Relaxed structures: Ga2STe2

One point defect at a time was put into Ga2STe2: S-on-Te antisite; Ga-on-Te antisite; S interstitial. The perfect cell has 35 atoms. Its lattice was held, and the atoms relaxed.

A neutral S-on-Te antisite in Ga2STe2 (Imm2), 35-atom cell, relaxed in r2SCAN:
35
Lattice="8.2785 0 5.8808 -2.0696 -6.0081 8.8213 2.0696 -6.0081 -8.8213" pbc="T T T"
S 2.057 -6.044 -4.219
S 6.304 -5.948 -4.141
Ga 2.058 -7.862 -2.929
Ga 2.115 -4.225 -2.935
Te 4.205 -4.141 -1.252
Te 4.122 -7.896 -1.247
Te 8.283 -7.886 -1.185
Ga 4.082 -10.224 0.006
Ga 4.128 -1.83 0.012
S 6.23 -6.004 1.641
Te 6.272 -1.931 1.593
Te 6.168 -10.171 1.687
Te 1.999 -10.144 1.702
S 2.104 -6.008 1.669
Te 2.081 -1.869 1.714
Ga 6.203 -7.825 2.923
Ga 6.241 -4.202 2.95
Ga 2.079 -7.828 2.956
Ga 2.072 -4.198 2.971
Te -0.052 -7.955 4.542
Te 4.156 -7.851 4.63
Te 8.253 -7.864 4.623
Te -0.013 -4.185 4.642
Te 4.166 -4.093 4.634
Te 8.315 -4.102 4.639
Ga 4.169 -1.785 5.935
Ga 8.264 -1.784 5.932
Ga 4.274 -10.134 5.963
Ga 8.142 -10.137 5.97
S 6.206 -9.913 7.341
S 6.216 -6.053 7.491
S 2.027 -6.03 7.53
Ga 6.212 -7.963 8.667
Ga 6.189 -4.255 8.829
S 6.102 -5.947 13.504

A neutral S-on-Te antisite in Ga2STe2 (Imm2), 35-atom cell, relaxed in PBEsol:
35
Lattice="8.2109 0 5.7239 -2.0527 -5.9459 8.5859 2.0527 -5.9459 -8.5859" pbc="T T T"
S 2.036 -5.982 -4.191
S 6.254 -5.887 -4.115
Ga 2.043 -7.775 -2.86
Ga 2.1 -4.193 -2.861
Te 4.088 -7.765 -1.163
Te 4.173 -4.156 -1.168
Te 8.216 -7.753 -1.101
Ga 4.048 -10.131 -0.003
Ga 4.092 -1.807 0.006
S 2.088 -5.943 1.539
S 6.182 -5.939 1.513
Te 6.223 -1.859 1.599
Te 1.982 -10.092 1.707
Te 6.116 -10.12 1.692
Te 2.064 -1.796 1.722
Ga 6.151 -7.737 2.833
Ga 2.064 -7.737 2.867
Ga 2.053 -4.162 2.886
Ga 6.191 -4.168 2.869
Te -0.053 -7.822 4.469
Te 8.186 -7.724 4.544
Te 4.121 -7.712 4.552
Te -0.014 -4.197 4.57
Te 4.129 -4.104 4.563
Te 8.25 -4.11 4.569
Ga 4.235 -10.035 5.792
Ga 8.08 -10.036 5.801
Ga 4.135 -1.758 5.771
Ga 8.197 -1.754 5.768
S 6.155 -9.863 7.183
S 2.009 -5.973 7.245
S 6.167 -5.989 7.21
Ga 6.161 -7.874 8.429
Ga 6.138 -4.216 8.587
S 6.05 -5.882 13.059

A neutral Ga-on-Te antisite in Ga2STe2 (Imm2), 35-atom cell, relaxed in r2SCAN:
35
Lattice="8.2785 0 5.8808 -2.0696 -6.0081 8.8213 2.0696 -6.0081 -8.8213" pbc="T T T"
S 6.107 -6.085 -4.29
S 2.05 -5.986 -4.21
Ga 6.239 -4.315 -2.952
Ga 2.076 -7.806 -2.916
Ga 2.078 -4.17 -2.909
Te 8.279 -7.738 -1.284
Te 4.136 -7.889 -1.225
Te 4.173 -4.148 -1.241
Ga 4.117 -10.218 0.038
Ga 0.019 -1.873 -0.002
Ga 4.185 -1.829 0.037
Te 2.031 -10.181 1.701
Te 6.209 -10.102 1.707
S 2.094 -6.04 1.683
S 6.212 -5.986 1.658
Te 2.083 -1.915 1.693
Te 6.224 -1.839 1.74
Ga 2.017 -7.864 2.963
Ga 6.201 -7.79 2.977
Ga 2.084 -4.222 2.976
Ga 6.215 -4.176 2.96
Te -0.008 -4.107 4.639
Te -0.013 -7.863 4.658
Te 4.128 -7.942 4.653
Te 8.27 -7.941 4.66
Te 4.152 -4.197 4.666
Te 8.28 -4.202 4.659
Ga 8.206 -10.368 5.868
Ga 4.116 -1.857 5.88
Ga 6.212 -9.678 7.175
S 2.09 -6.019 7.562
S 6.216 -5.908 7.589
Ga 6.186 -7.837 8.784
Ga 6.199 -4.079 8.845
S 6.36 -6.115 13.344

A neutral Ga-on-Te antisite in Ga2STe2 (Imm2), 35-atom cell, relaxed in PBEsol:
35
Lattice="8.2109 0 5.7239 -2.0527 -5.9459 8.5859 2.0527 -5.9459 -8.5859" pbc="T T T"
S 6.014 -6.038 -4.275
S 2.021 -5.921 -4.175
Ga 6.168 -4.301 -2.889
Ga 2.058 -7.711 -2.833
Ga 2.047 -4.127 -2.835
Te 8.209 -7.573 -1.213
Te 4.128 -4.152 -1.16
Te 4.105 -7.751 -1.133
Ga 4.09 -10.117 0.039
Ga 0.015 -1.855 -0.01
Ga 4.154 -1.796 0.026
S 6.162 -5.928 1.536
S 2.084 -5.98 1.558
Te 2.022 -10.137 1.711
Te 6.169 -10.044 1.72
Te 2.066 -1.846 1.694
Te 6.179 -1.765 1.738
Ga 2.005 -7.779 2.879
Ga 6.151 -7.696 2.907
Ga 2.074 -4.188 2.895
Ga 6.163 -4.139 2.874
Te 4.091 -7.813 4.595
Te 8.203 -7.817 4.61
Te -0.016 -7.722 4.576
Te 4.122 -4.216 4.597
Te 8.205 -4.224 4.589
Te -0.012 -4.106 4.562
Ga 8.165 -10.295 5.696
Ga 4.077 -1.835 5.714
Ga 6.162 -9.636 6.986
S 2.081 -5.948 7.279
S 6.163 -5.822 7.3
Ga 6.139 -7.737 8.53
Ga 6.148 -4.015 8.599
S 6.342 -6.074 12.891

A neutral S interstitial in Ga2STe2 (Imm2), 35-atom cell, relaxed in r2SCAN:
36
Lattice="8.2785 0 5.8808 -2.0696 -6.0081 8.8213 2.0696 -6.0081 -8.8213" pbc="T T T"
S 7.123 -6.449 -4.293
S 1.901 -5.932 -4.274
S 5.253 -5.557 -4.281
Ga 2.089 -7.782 -3.036
Ga 2.01 -4.141 -2.94
Te 4.253 -7.78 -1.436
Te 4.016 -3.985 -1.184
Ga 4.156 -10.086 -0.116
Ga 0.043 -1.838 0.061
Ga 4.078 -1.682 0.053
Te 2.033 -10.053 1.496
S 6.224 -5.978 1.542
Te 6.175 -10.145 1.638
S 2.005 -5.931 1.556
Te 6.256 -1.89 1.583
Te 2.067 -1.785 1.793
Ga 2.042 -7.772 2.816
Ga 6.232 -7.794 2.829
Ga 2.078 -4.176 2.93
Ga 6.199 -4.192 2.878
Te -0.041 -7.907 4.484
Te 8.28 -7.872 4.525
Te 4.116 -7.714 4.476
Te 4.168 -4.303 4.579
Te 8.242 -4.129 4.614
Te 0.059 -4.181 4.682
Ga 8.239 -10.218 5.71
Ga 3.884 -9.892 5.861
Ga 4.377 -2.084 5.902
Te 6.093 -10.228 7.311
S 6.218 -6.067 7.478
S 2.088 -5.949 7.492
Te 6.305 -1.995 7.691
Ga 6.182 -7.957 8.67
Ga 6.276 -4.335 8.875
S 6.368 -6.105 13.368

A neutral S interstitial in Ga2STe2 (Imm2), 35-atom cell, relaxed in PBEsol:
36
Lattice="8.2109 0 5.7239 -2.0527 -5.9459 8.5859 2.0527 -5.9459 -8.5859" pbc="T T T"
S 7.106 -6.313 -4.206
S 1.932 -5.834 -4.244
S 5.149 -5.564 -4.182
Ga 2.082 -7.684 -2.984
Ga 2.002 -4.087 -2.842
Te 8.092 -4.243 -1.456
Te 4.226 -7.639 -1.371
Te 3.977 -3.995 -1.06
Ga 4.122 -9.979 -0.139
Ga 0.036 -1.818 0.07
Ga 4.048 -1.644 0.061
S 2.001 -5.869 1.434
S 6.173 -5.901 1.416
Te 2.006 -10.014 1.475
Te 6.118 -10.089 1.633
Te 6.22 -1.807 1.591
Te 2.045 -1.714 1.806
Ga 2.016 -7.697 2.722
Ga 6.179 -7.702 2.733
Ga 6.151 -4.146 2.8
Ga 2.066 -4.141 2.851
Te -0.043 -7.766 4.404
Te 8.217 -7.735 4.432
Te 4.075 -7.611 4.392
Te 4.142 -4.288 4.517
Te 0.062 -4.188 4.615
Te 8.17 -4.146 4.552
Ga 8.162 -10.123 5.517
Ga 3.818 -9.824 5.714
Ga 4.375 -2.021 5.753
S 6.177 -6.019 7.189
S 2.061 -5.893 7.205
Te 6.267 -1.927 7.576
Ga 6.13 -7.891 8.419
Ga 6.229 -4.32 8.631
S 6.259 -6.071 12.915
